Relaxed structures from a DFT study of these cases:
- N,N-dimethylaniline adsorbed on bare Cu(111)
- the reaction PhNMe2 → C8H10N* + H* (by C-H scission; PhNMe2 = N,N-dimethylaniline) on bare Cu(111)

They can include metastable forms and reference structures, such as a clean host or a free molecule. Learned potentials proposed many of the starting structures, and made any amorphous part.

A slab (C8Cu64H11N), relaxed in r2SCAN+rVV10 with the first 32 atoms held:
84
Lattice="10.07 0 0 -5.035 8.7209 0 0 0 27.5" pbc="T T F"
Cu 0 1.454 6
Cu 2.518 1.454 6
Cu 5.035 1.454 6
Cu 7.552 1.454 6
Cu -1.259 3.634 6
Cu 1.259 3.634 6
Cu 3.776 3.634 6
Cu 6.294 3.634 6
Cu -2.518 5.814 6
Cu 0 5.814 6
Cu 2.518 5.814 6
Cu 5.035 5.814 6
Cu -3.776 7.994 6
Cu -1.259 7.994 6
Cu 1.259 7.994 6
Cu 3.776 7.994 6
Cu 1.259 0.727 8.056
Cu 3.776 0.727 8.056
Cu 6.294 0.727 8.056
Cu 8.811 0.727 8.056
Cu 0 2.907 8.056
Cu 2.518 2.907 8.056
Cu 5.035 2.907 8.056
Cu 7.552 2.907 8.056
Cu -1.259 5.087 8.056
Cu 1.259 5.087 8.056
Cu 3.776 5.087 8.056
Cu 6.294 5.087 8.056
Cu -2.518 7.267 8.056
Cu 0 7.267 8.056
Cu 2.518 7.267 8.056
Cu 5.035 7.267 8.056
Cu 2.503 0.001 10.109
Cu 5.029 0.003 10.089
Cu 7.542 0.004 10.09
Cu 10.067 0.001 10.109
Cu 1.25 2.188 10.096
Cu 3.771 2.182 10.086
Cu 6.286 2.188 10.099
Cu 8.801 2.183 10.086
Cu -0.006 4.366 10.092
Cu 2.507 4.365 10.093
Cu 5.031 4.366 10.113
Cu 7.54 4.367 10.114
Cu -1.269 6.542 10.104
Cu 1.251 6.548 10.091
Cu 3.769 6.542 10.103
Cu 6.285 6.549 10.148
Cu -0.015 1.475 12.123
Cu 2.511 1.476 12.122
Cu 5.024 1.451 12.124
Cu 7.545 1.45 12.126
Cu -1.252 3.63 12.116
Cu 1.248 3.639 12.146
Cu 3.75 3.629 12.116
Cu 0.006 5.814 12.129
Cu 2.49 5.814 12.129
Cu -1.251 8.008 12.118
Cu 1.249 7.999 12.142
Cu 3.749 8.007 12.119
Cu 6.285 3.618 12.158
Cu -2.499 5.809 12.162
Cu 4.993 5.807 12.158
Cu -3.788 8.026 12.187
H -1.702 3.336 14.708
H 4.261 3.296 14.713
H 1.229 0.299 14.783
C -2.592 7.232 14.815
C 5.082 7.21 14.815
H 4.129 7.731 14.811
H -1.648 7.769 14.811
C -3.796 7.937 14.775
C 6.299 5.099 14.924
H -1.611 5.344 14.938
H 4.136 5.305 14.943
C -2.568 5.841 14.874
C 5.083 5.819 14.879
N 6.311 3.717 14.96
H 5.252 1.957 15.248
H 7.404 1.977 15.241
C 5.094 3.028 15.366
C 7.541 3.05 15.361
H 4.825 3.248 16.408
H 7.808 3.272 16.403

A slab (C8Cu64H11N), relaxed in r2SCAN+rVV10 with the first 32 atoms held:
84
Lattice="10.07 0 0 -5.035 8.7209 0 0 0 27.5" pbc="T T F"
Cu 0 1.454 6
Cu 2.518 1.454 6
Cu 5.035 1.454 6
Cu 7.552 1.454 6
Cu -1.259 3.634 6
Cu 1.259 3.634 6
Cu 3.776 3.634 6
Cu 6.294 3.634 6
Cu -2.518 5.814 6
Cu 0 5.814 6
Cu 2.518 5.814 6
Cu 5.035 5.814 6
Cu -3.776 7.994 6
Cu -1.259 7.994 6
Cu 1.259 7.994 6
Cu 3.776 7.994 6
Cu 1.259 0.727 8.056
Cu 3.776 0.727 8.056
Cu 6.294 0.727 8.056
Cu 8.811 0.727 8.056
Cu 0 2.907 8.056
Cu 2.518 2.907 8.056
Cu 5.035 2.907 8.056
Cu 7.552 2.907 8.056
Cu -1.259 5.087 8.056
Cu 1.259 5.087 8.056
Cu 3.776 5.087 8.056
Cu 6.294 5.087 8.056
Cu -2.518 7.267 8.056
Cu 0 7.267 8.056
Cu 2.518 7.267 8.056
Cu 5.035 7.267 8.056
Cu 2.508 0.004 10.092
Cu 5.028 0.004 10.097
Cu 7.548 0.003 10.089
Cu 10.059 0.002 10.086
Cu 1.251 2.189 10.101
Cu 3.77 2.184 10.095
Cu 6.287 2.184 10.097
Cu 8.802 2.188 10.1
Cu -2.52 4.371 10.123
Cu -0.009 4.367 10.131
Cu 2.506 4.363 10.101
Cu 5.027 4.367 10.092
Cu -1.27 6.538 10.124
Cu 1.247 6.546 10.1
Cu 3.769 6.549 10.086
Cu 6.291 6.542 10.108
Cu -0.011 1.444 12.116
Cu 7.536 1.446 12.127
Cu 2.513 1.458 12.131
Cu 5.024 1.46 12.147
Cu 3.771 3.636 12.131
Cu 6.263 3.63 12.122
Cu 2.52 5.828 12.115
Cu 5.008 5.821 12.123
Cu -3.796 8.015 12.123
Cu -1.27 8.024 12.121
Cu 1.257 8.012 12.127
Cu 3.767 8 12.139
Cu -1.274 3.611 12.156
Cu 1.267 3.629 12.158
Cu -2.549 5.833 12.187
Cu 0.012 5.839 12.158
H 0.508 1.704 14.725
H 2.555 5.25 14.719
H 6.683 3.839 14.828
C -2.454 4.395 14.837
C -2.476 5.791 14.79
H -3.414 6.333 14.789
C -1.256 6.47 14.836
H -1.241 7.556 14.827
C -1.256 3.691 14.909
C -0.047 5.786 14.908
H -1.294 2.613 14.973
N 1.176 3.683 15.003
C -0.018 4.372 14.958
H 0.867 6.358 14.973
H 2.157 1.878 15.285
H 3.23 3.736 15.281
C 1.152 2.281 15.393
C 2.378 4.405 15.389
H 0.811 2.148 16.429
H 2.326 4.769 16.425

A slab (C8Cu64H11N), relaxed in r2SCAN+rVV10 with the first 32 atoms held:
84
Lattice="10.07 0 0 -5.035 8.7209 0 0 0 27.5" pbc="T T F"
Cu 0 1.454 6
Cu 2.518 1.454 6
Cu 5.035 1.454 6
Cu 7.552 1.454 6
Cu -1.259 3.634 6
Cu 1.259 3.634 6
Cu 3.776 3.634 6
Cu 6.294 3.634 6
Cu -2.518 5.814 6
Cu 0 5.814 6
Cu 2.518 5.814 6
Cu 5.035 5.814 6
Cu -3.776 7.994 6
Cu -1.259 7.994 6
Cu 1.259 7.994 6
Cu 3.776 7.994 6
Cu 1.259 0.727 8.056
Cu 3.776 0.727 8.056
Cu 6.294 0.727 8.056
Cu 8.811 0.727 8.056
Cu 0 2.907 8.056
Cu 2.518 2.907 8.056
Cu 5.035 2.907 8.056
Cu 7.552 2.907 8.056
Cu -1.259 5.087 8.056
Cu 1.259 5.087 8.056
Cu 3.776 5.087 8.056
Cu 6.294 5.087 8.056
Cu -2.518 7.267 8.056
Cu 0 7.267 8.056
Cu 2.518 7.267 8.056
Cu 5.035 7.267 8.056
Cu 2.508 0.008 10.104
Cu 5.026 0.012 10.11
Cu 7.546 0.003 10.095
Cu 10.061 0.002 10.093
Cu 1.254 2.186 10.112
Cu 6.278 2.18 10.111
Cu 8.802 2.188 10.086
Cu -0.006 4.364 10.096
Cu 2.511 4.361 10.112
Cu 5.023 4.363 10.103
Cu 7.544 4.366 10.089
Cu -1.269 6.543 10.089
Cu 1.247 6.543 10.085
Cu 3.77 6.547 10.093
Cu 6.289 6.543 10.091
Cu 3.771 2.182 10.153
Cu -0.027 1.451 12.118
Cu 7.56 1.454 12.123
Cu -1.275 3.641 12.126
Cu 6.3 3.649 12.116
Cu 1.23 3.652 12.147
Cu -2.528 5.819 12.141
Cu -0.017 5.824 12.126
Cu 2.507 5.839 12.115
Cu 5.028 5.837 12.126
Cu -3.801 7.987 12.126
Cu -1.272 7.979 12.116
Cu 1.261 7.985 12.121
Cu 3.766 8 12.145
Cu 2.477 1.44 12.165
Cu 5.048 1.443 12.196
Cu 3.769 3.673 12.165
H 5.867 0.897 14.738
C 4.94 1.459 14.73
H -0.083 2.114 14.724
H 2.037 5.604 14.703
C 3.706 0.805 14.786
C 4.949 2.855 14.778
H 5.893 3.391 14.768
H -1.367 8.441 14.78
H 1.586 0.964 14.944
C 2.512 1.515 14.868
C 2.514 2.93 14.929
C 3.766 3.586 14.861
H 3.828 4.662 14.935
N 1.338 3.641 15.009
H -0.711 3.634 15.324
H 0.399 5.466 15.304
C 0.126 2.943 15.405
C 1.398 5.043 15.39
H 0.188 2.561 16.433
H 1.766 5.176 16.417

A slab (C8Cu64H11N), relaxed in r2SCAN+rVV10 with the first 32 atoms held:
84
Lattice="10.07 0 0 -5.035 8.7209 0 0 0 27.5" pbc="T T F"
Cu 0 1.454 6
Cu 2.518 1.454 6
Cu 5.035 1.454 6
Cu 7.552 1.454 6
Cu -1.259 3.634 6
Cu 1.259 3.634 6
Cu 3.776 3.634 6
Cu 6.294 3.634 6
Cu -2.518 5.814 6
Cu 0 5.814 6
Cu 2.518 5.814 6
Cu 5.035 5.814 6
Cu -3.776 7.994 6
Cu -1.259 7.994 6
Cu 1.259 7.994 6
Cu 3.776 7.994 6
Cu 1.259 0.727 8.056
Cu 3.776 0.727 8.056
Cu 6.294 0.727 8.056
Cu 8.811 0.727 8.056
Cu 0 2.907 8.056
Cu 2.518 2.907 8.056
Cu 5.035 2.907 8.056
Cu 7.552 2.907 8.056
Cu -1.259 5.087 8.056
Cu 1.259 5.087 8.056
Cu 3.776 5.087 8.056
Cu 6.294 5.087 8.056
Cu -2.518 7.267 8.056
Cu 0 7.267 8.056
Cu 2.518 7.267 8.056
Cu 5.035 7.267 8.056
Cu 2.509 0.008 10.148
Cu 5.025 0.002 10.103
Cu 7.544 0.008 10.091
Cu 10.063 0.002 10.104
Cu 1.256 2.182 10.109
Cu 3.762 2.181 10.109
Cu 6.288 2.184 10.089
Cu 8.801 2.184 10.09
Cu -0.011 4.363 10.086
Cu 2.509 4.367 10.096
Cu 5.03 4.363 10.086
Cu 7.545 4.368 10.098
Cu -1.27 6.547 10.112
Cu 1.253 6.546 10.093
Cu 3.765 6.545 10.093
Cu 6.289 6.547 10.113
Cu -0.027 1.468 12.119
Cu 5.043 1.467 12.116
Cu 7.543 1.458 12.142
Cu -1.267 3.632 12.127
Cu 6.283 3.632 12.125
Cu 1.244 3.656 12.123
Cu 3.771 3.656 12.122
Cu 0.006 5.81 12.117
Cu 2.507 5.819 12.146
Cu 5.009 5.81 12.116
Cu 1.265 7.994 12.13
Cu 3.749 7.994 12.129
Cu 2.508 1.486 12.188
Cu -2.527 5.798 12.154
Cu -3.816 7.987 12.163
Cu -1.238 7.987 12.159
H -0.483 5.49 14.715
H 5.492 5.487 14.707
C 1.304 0.68 14.797
C 3.7 0.681 14.81
H 0.356 1.209 14.788
H 4.648 1.211 14.805
C 2.502 1.397 14.756
H 2.502 2.48 14.763
C -2.532 7.28 14.932
H 5.376 7.504 14.935
C -3.742 8.01 14.87
C -1.323 8.012 14.883
N -2.531 5.901 14.985
H -0.37 7.507 14.956
H -1.459 4.151 15.276
H 6.466 4.15 15.276
C -1.306 5.224 15.381
C 6.313 5.224 15.377
H -1.025 5.455 16.418
H 6.026 5.458 16.412

A slab (C8Cu64H11N), relaxed in r2SCAN+rVV10 with the first 32 atoms held:
84
Lattice="10.07 0 0 -5.035 8.7209 0 0 0 27.5" pbc="T T F"
Cu 0 1.454 6
Cu 2.518 1.454 6
Cu 5.035 1.454 6
Cu 7.552 1.454 6
Cu -1.259 3.634 6
Cu 1.259 3.634 6
Cu 3.776 3.634 6
Cu 6.294 3.634 6
Cu -2.518 5.814 6
Cu 0 5.814 6
Cu 2.518 5.814 6
Cu 5.035 5.814 6
Cu -3.776 7.994 6
Cu -1.259 7.994 6
Cu 1.259 7.994 6
Cu 3.776 7.994 6
Cu 1.259 0.727 8.056
Cu 3.776 0.727 8.056
Cu 6.294 0.727 8.056
Cu 8.811 0.727 8.056
Cu 0 2.907 8.056
Cu 2.518 2.907 8.056
Cu 5.035 2.907 8.056
Cu 7.552 2.907 8.056
Cu -1.259 5.087 8.056
Cu 1.259 5.087 8.056
Cu 3.776 5.087 8.056
Cu 6.294 5.087 8.056
Cu -2.518 7.267 8.056
Cu 0 7.267 8.056
Cu 2.518 7.267 8.056
Cu 5.035 7.267 8.056
Cu 2.513 0.003 10.091
Cu 5.026 0.004 10.089
Cu 7.542 0.004 10.086
Cu 10.064 0.007 10.093
Cu 1.251 2.183 10.093
Cu 3.768 2.189 10.104
Cu 6.286 2.193 10.11
Cu 8.806 2.184 10.095
Cu -0.008 4.369 10.086
Cu 2.514 4.366 10.112
Cu 7.538 4.361 10.11
Cu -1.266 6.547 10.09
Cu 1.253 6.544 10.096
Cu 3.77 6.541 10.112
Cu 6.282 6.544 10.104
Cu 5.031 4.363 10.151
Cu 2.495 1.447 12.127
Cu 5.024 1.44 12.118
Cu 7.556 1.446 12.121
Cu -0.01 1.46 12.145
Cu -1.25 3.635 12.122
Cu 1.233 3.631 12.118
Cu -2.51 5.831 12.117
Cu -0.015 5.822 12.127
Cu 2.49 5.83 12.147
Cu -3.782 8.017 12.127
Cu -1.268 8 12.141
Cu 1.244 8.004 12.126
Cu 3.766 8.019 12.117
Cu 3.74 3.621 12.163
Cu 6.309 3.626 12.195
Cu 5.028 5.854 12.164
H 7.158 3.12 14.74
C 6.22 3.664 14.734
H 1.189 4.223 14.72
H 3.233 7.754 14.71
H 4.982 1.9 14.785
C 4.999 2.986 14.79
C 6.202 5.061 14.784
H -2.934 5.615 14.772
C 3.791 3.673 14.875
C 3.766 5.087 14.937
C 5.005 5.768 14.868
H 5.046 6.845 14.942
H 2.877 3.103 14.952
N 2.578 5.777 15.017
H 0.527 5.729 15.319
H 1.602 7.581 15.321
C 1.377 5.054 15.403
C 2.611 7.179 15.4
H 1.44 4.671 16.431
H 2.982 7.318 16.424

A slab (C8Cu64H11N), relaxed in r2SCAN+rVV10 with the first 32 atoms held:
84
Lattice="10.07 0 0 -5.035 8.7209 0 0 0 27.5" pbc="T T F"
Cu 0 1.454 6
Cu 2.518 1.454 6
Cu 5.035 1.454 6
Cu 7.552 1.454 6
Cu -1.259 3.634 6
Cu 1.259 3.634 6
Cu 3.776 3.634 6
Cu 6.294 3.634 6
Cu -2.518 5.814 6
Cu 0 5.814 6
Cu 2.518 5.814 6
Cu 5.035 5.814 6
Cu -3.776 7.994 6
Cu -1.259 7.994 6
Cu 1.259 7.994 6
Cu 3.776 7.994 6
Cu 1.259 0.727 8.056
Cu 3.776 0.727 8.056
Cu 6.294 0.727 8.056
Cu 8.811 0.727 8.056
Cu 0 2.907 8.056
Cu 2.518 2.907 8.056
Cu 5.035 2.907 8.056
Cu 7.552 2.907 8.056
Cu -1.259 5.087 8.056
Cu 1.259 5.087 8.056
Cu 3.776 5.087 8.056
Cu 6.294 5.087 8.056
Cu -2.518 7.267 8.056
Cu 0 7.267 8.056
Cu 2.518 7.267 8.056
Cu 5.035 7.267 8.056
Cu 2.508 0.006 10.092
Cu 5.031 0.003 10.085
Cu 7.547 0.003 10.089
Cu 10.059 0.003 10.09
Cu -1.265 2.189 10.104
Cu 1.252 2.182 10.091
Cu 3.766 2.183 10.095
Cu 6.286 2.192 10.109
Cu -0.013 4.367 10.117
Cu 2.51 4.368 10.085
Cu 5.033 4.362 10.109
Cu -1.265 6.54 10.115
Cu 1.247 6.542 10.099
Cu 3.768 6.547 10.089
Cu 6.29 6.545 10.103
Cu 7.542 4.362 10.151
Cu 0.004 1.446 12.128
Cu 5.012 1.446 12.12
Cu 7.544 1.44 12.117
Cu 2.508 1.458 12.146
Cu 1.267 3.627 12.113
Cu 3.75 3.635 12.122
Cu 2.517 5.822 12.124
Cu 5.009 5.831 12.118
Cu -3.79 8.017 12.129
Cu -1.269 8.019 12.116
Cu 1.255 8.005 12.123
Cu 3.767 8 12.142
Cu -1.244 3.617 12.167
Cu 6.257 3.626 12.189
Cu 0.012 5.829 12.162
Cu -2.534 5.853 12.161
H 1.295 4.161 14.696
H -0.721 7.748 14.721
H 7.55 1.911 14.792
C 7.547 2.997 14.796
H 5.391 3.16 14.776
C 6.335 3.69 14.762
C 6.372 5.086 14.805
H 5.446 5.653 14.805
H -0.397 3.087 14.919
C -1.305 3.67 14.853
C -1.261 5.082 14.908
C -2.491 5.778 14.866
N -0.056 5.76 14.942
H -2.517 6.856 14.933
H 1.998 5.677 15.214
H 0.941 7.555 15.234
C 1.135 5.026 15.343
C -0.064 7.155 15.359
H 1.078 4.693 16.388
H -0.376 7.266 16.407

A slab (C8Cu64H11N), relaxed in r2SCAN+rVV10 with the first 32 atoms held:
84
Lattice="10.07 0 0 -5.035 8.7209 0 0 0 27.5" pbc="T T F"
Cu 0 1.454 6
Cu 2.518 1.454 6
Cu 5.035 1.454 6
Cu 7.552 1.454 6
Cu -1.259 3.634 6
Cu 1.259 3.634 6
Cu 3.776 3.634 6
Cu 6.294 3.634 6
Cu -2.518 5.814 6
Cu 0 5.814 6
Cu 2.518 5.814 6
Cu 5.035 5.814 6
Cu -3.776 7.994 6
Cu -1.259 7.994 6
Cu 1.259 7.994 6
Cu 3.776 7.994 6
Cu 1.259 0.727 8.056
Cu 3.776 0.727 8.056
Cu 6.294 0.727 8.056
Cu 8.811 0.727 8.056
Cu 0 2.907 8.056
Cu 2.518 2.907 8.056
Cu 5.035 2.907 8.056
Cu 7.552 2.907 8.056
Cu -1.259 5.087 8.056
Cu 1.259 5.087 8.056
Cu 3.776 5.087 8.056
Cu 6.294 5.087 8.056
Cu -2.518 7.267 8.056
Cu 0 7.267 8.056
Cu 2.518 7.267 8.056
Cu 5.035 7.267 8.056
Cu 7.543 0 10.098
Cu 10.066 0.001 10.094
Cu 1.252 2.18 10.089
Cu 3.767 2.203 10.113
Cu 6.289 2.185 10.109
Cu 8.805 2.184 10.102
Cu -0.008 4.391 10.12
Cu 2.506 4.371 10.08
Cu 5.034 4.365 10.094
Cu 7.546 4.365 10.107
Cu -1.249 6.536 10.12
Cu 1.253 6.526 10.138
Cu 3.762 6.547 10.084
Cu 6.276 6.535 10.122
Cu -2.52 8.717 10.092
Cu -0.01 8.72 10.089
Cu 0.002 1.449 12.131
Cu 2.511 1.448 12.134
Cu 7.547 1.446 12.145
Cu 5.015 1.453 12.125
Cu -1.257 3.627 12.109
Cu 1.252 3.611 12.088
Cu 6.284 3.628 12.141
Cu -2.534 5.813 12.134
Cu -3.783 7.999 12.138
Cu -1.272 8.008 12.122
Cu 1.253 8.015 12.117
Cu 3.772 8.017 12.121
Cu 3.761 3.637 12.163
Cu 2.519 5.822 12.174
Cu 5.014 5.831 12.17
Cu 0.01 5.836 12.338
H 3.76 5.089 13.114
H 1.375 3.388 14.355
C 0.045 6.017 14.402
H -0.785 6.681 14.62
H 0.976 6.495 14.698
H 5.435 4.611 14.911
C -2.505 4.756 14.927
H -2.533 5.838 14.892
C 6.343 2.665 15.049
C -1.274 4.072 15.036
C 6.364 4.055 14.954
C 7.554 1.978 15.109
H -0.387 2.093 15.124
H 5.401 2.129 15.068
C -1.307 2.662 15.096
N -0.079 4.764 15.061
H 7.564 0.895 15.156
C 1.14 4.017 15.241
H 1.965 4.712 15.378
H 1.064 3.366 16.112
